Relaxed structures from a DFT study of the aqueous equilibrium C3H8NO2⁺ ⇌ C3H7NO2 + H⁺; ligand, in any protonation state: L-alaninate

They can include metastable forms and fragments. Learned potentials proposed many of the starting structures.

A dissolved species (3 C, 8 H, 1 N and 2 O atoms, charge +1, singlet), relaxed in B3LYP-D4 in a continuum of water:
14
pbc="F F F"
N 1.294 -0.149 0.811
C -0.133 -0.069 0.381
C -0.516 1.375 0.066
C -0.322 -1.008 -0.801
O 0.59 -1.593 -1.349
O -1.596 -1.103 -1.153
H 1.572 -1.11 1.053
H 1.451 0.439 1.642
H -0.737 -0.452 1.217
H -1.582 1.423 -0.193
H -0.343 2.005 0.951
H 0.075 1.762 -0.778
H 1.935 0.18 0.073
H -1.69 -1.7 -1.921

A dissolved species (3 C, 8 H, 1 N and 2 O atoms, charge +1, singlet), relaxed in B3LYP-D4 in a continuum of water:
14
pbc="F F F"
N -0.232 -1.291 -0.5
C -0.47 0.092 0.018
C -0.303 0.127 1.534
C 0.426 1.108 -0.678
O 1.261 0.57 -1.558
O 0.359 2.294 -0.432
H 0.719 -1.626 -0.284
H -0.359 -1.355 -1.52
H -1.504 0.349 -0.257
H -1.006 -0.579 2.001
H 0.726 -0.139 1.821
H -0.527 1.137 1.901
H -0.895 -1.95 -0.066
H 1.807 1.263 -1.98

A dissolved species (3 C, 8 H, 1 N and 2 O atoms, charge +1, singlet), relaxed in B3LYP-D4 in a continuum of water:
14
pbc="F F F"
N 1.422 -0.513 0.212
C -0.022 -0.151 0.3
C -0.194 1.366 0.246
C -0.757 -0.865 -0.83
O -0.181 -1.395 -1.757
O -2.083 -0.867 -0.768
H 1.84 -0.196 -0.676
H 1.949 -0.073 0.98
H -0.39 -0.545 1.259
H 0.17 1.766 -0.713
H 0.365 1.829 1.072
H -1.256 1.623 0.36
H 1.571 -1.531 0.277
H -2.435 -0.447 0.039

A dissolved species with 12 outer waters (3 C, 32 H, 1 N and 14 O atoms, charge +1, singlet), relaxed in B3LYP-D4 in a continuum of water:
50
pbc="F F F"
N -0.227 1.431 1.443
C -1.646 1.271 1.048
C -2.168 2.538 0.368
C -1.786 0.053 0.15
O -0.821 -0.481 -0.392
O -3.015 -0.36 0.008
H 0.161 0.567 1.877
H -0.126 2.202 2.149
H -2.222 1.074 1.965
H -3.233 2.422 0.126
H -2.054 3.394 1.048
H -1.61 2.738 -0.559
H 0.392 1.675 0.642
H -3.054 -1.179 -0.611
O 2.841 2.691 3.735
H 3.019 2.048 2.999
H 3.509 3.386 3.635
O 1.115 -0.878 2.518
H 1.047 -1.195 3.43
H 0.948 -1.659 1.938
O -3.062 -2.415 -1.559
H -3.942 -2.811 -1.654
H -2.47 -3.142 -1.211
O -1.378 -4.321 -0.674
H -0.647 -3.869 -0.186
H -1.772 -4.934 -0.034
O 1.871 2.002 -0.453
H 1.799 1.342 -1.184
H 2.071 2.854 -0.867
O 2.761 -2.36 -1.045
H 3.518 -2.042 -0.53
H 2.372 -1.549 -1.459
O -2.087 -1.653 -4.073
H -2.823 -1.186 -4.497
H -2.423 -1.9 -3.18
O 1.421 -0.17 -2.022
H 1.087 -0.231 -2.954
H 0.621 -0.284 -1.471
O 0.351 -0.457 -4.51
H -0.54 -0.852 -4.341
H 0.171 0.389 -4.948
O 3.175 0.853 1.742
H 2.788 1.276 0.943
H 2.512 0.181 2.012
O 0.538 -2.729 0.537
H 1.373 -2.701 0.005
H 0.017 -1.98 0.181
O 0.234 3.411 3.38
H 0.193 4.306 3.01
H 1.2 3.236 3.528

A dissolved species with 12 outer waters (3 C, 32 H, 1 N and 14 O atoms, charge +1, singlet), relaxed in B3LYP-D4 in a continuum of water:
50
pbc="F F F"
N -0.389 1.426 1.39
C -1.438 1.86 0.433
C -1.131 3.255 -0.112
C -1.544 0.85 -0.702
O -0.552 0.303 -1.187
O -2.761 0.646 -1.113
H -0.551 0.448 1.722
H -0.384 2.06 2.223
H -2.392 1.865 0.977
H -1.93 3.575 -0.795
H -1.073 3.972 0.72
H -0.174 3.258 -0.655
H 0.573 1.473 0.992
H -2.81 -0.04 -1.896
O -0.122 -2.341 -0.343
H 0.839 -2.565 -0.373
H -0.181 -1.449 -0.739
O -3.004 -1.072 -2.966
H -2.661 -1.95 -2.627
H -2.469 -0.867 -3.749
O 2.522 -0.989 1.808
H 2.597 -1.625 1.056
H 1.606 -1.087 2.114
O 1.984 1.107 -1.94
H 1.046 0.899 -1.738
H 1.964 1.836 -2.579
O -2.108 -3.387 -1.966
H -1.364 -3.122 -1.377
H -2.807 -3.729 -1.363
O -0.91 -1.273 2.069
H -0.547 -1.733 2.841
H -0.6 -1.781 1.28
O 2.608 -2.672 -0.374
H 2.939 -2.188 -1.177
H 3.07 -3.524 -0.358
O -0.101 3.304 3.487
H 0.799 3.544 3.151
H 0.048 2.942 4.374
O 2.338 3.777 2.341
H 2.348 4.565 1.776
H 2.413 3.011 1.721
O 3.398 -1.184 -2.491
H 3.099 -1.549 -3.337
H 2.883 -0.349 -2.374
O 2.427 1.545 0.757
H 2.413 1.458 -0.222
H 2.552 0.63 1.112
O -4.159 -4.313 -0.323
H -4.36 -3.681 0.385
H -3.943 -5.137 0.143

A dissolved species with 12 outer waters (3 C, 32 H, 1 N and 14 O atoms, charge +1, singlet), relaxed in B3LYP-D4 in a continuum of water:
50
pbc="F F F"
N -0.104 1.116 0.486
C -1.566 0.893 0.481
C -2.304 2.178 0.099
C -1.913 -0.261 -0.451
O -1.105 -0.753 -1.236
O -3.149 -0.654 -0.329
H 0.436 0.254 0.716
H 0.174 1.826 1.203
H -1.855 0.585 1.497
H -3.389 2.023 0.163
H -2.022 2.983 0.793
H -2.046 2.483 -0.927
H 0.255 1.466 -0.426
H -3.419 -1.387 -1.008
O -0.32 -3.475 -1.321
H 0.472 -3.44 -1.912
H -0.673 -2.562 -1.331
O 1.668 -0.573 -1.828
H 0.701 -0.646 -1.689
H 1.804 0.396 -1.911
O 2.51 3.872 0.119
H 2.038 3.588 0.942
H 2.29 4.809 0.008
O 1.919 -3.104 -2.899
H 2.707 -3.551 -2.556
H 2.011 -2.166 -2.614
O 1.775 -0.999 0.946
H 1.426 -1.912 1.098
H 1.949 -0.938 -0.019
O -4.016 -2.408 -1.964
H -3.522 -3.273 -2.007
H -4.012 -2.063 -2.87
O 1.212 2.817 2.277
H 1.807 2.098 2.608
H 0.89 3.315 3.063
O 0.77 -3.542 1.202
H 0.052 -3.628 1.847
H 0.329 -3.589 0.317
O -2.635 -4.73 -1.982
H -1.726 -4.377 -1.809
H -2.591 -5.135 -2.862
O 2.758 0.644 2.903
H 2.487 0.019 2.186
H 3.709 0.776 2.779
O 1.433 2.191 -1.732
H 1.852 2.864 -1.134
H 1.057 2.689 -2.473
O 0.307 4.243 4.469
H -0.509 3.877 4.846
H 0.078 5.158 4.241
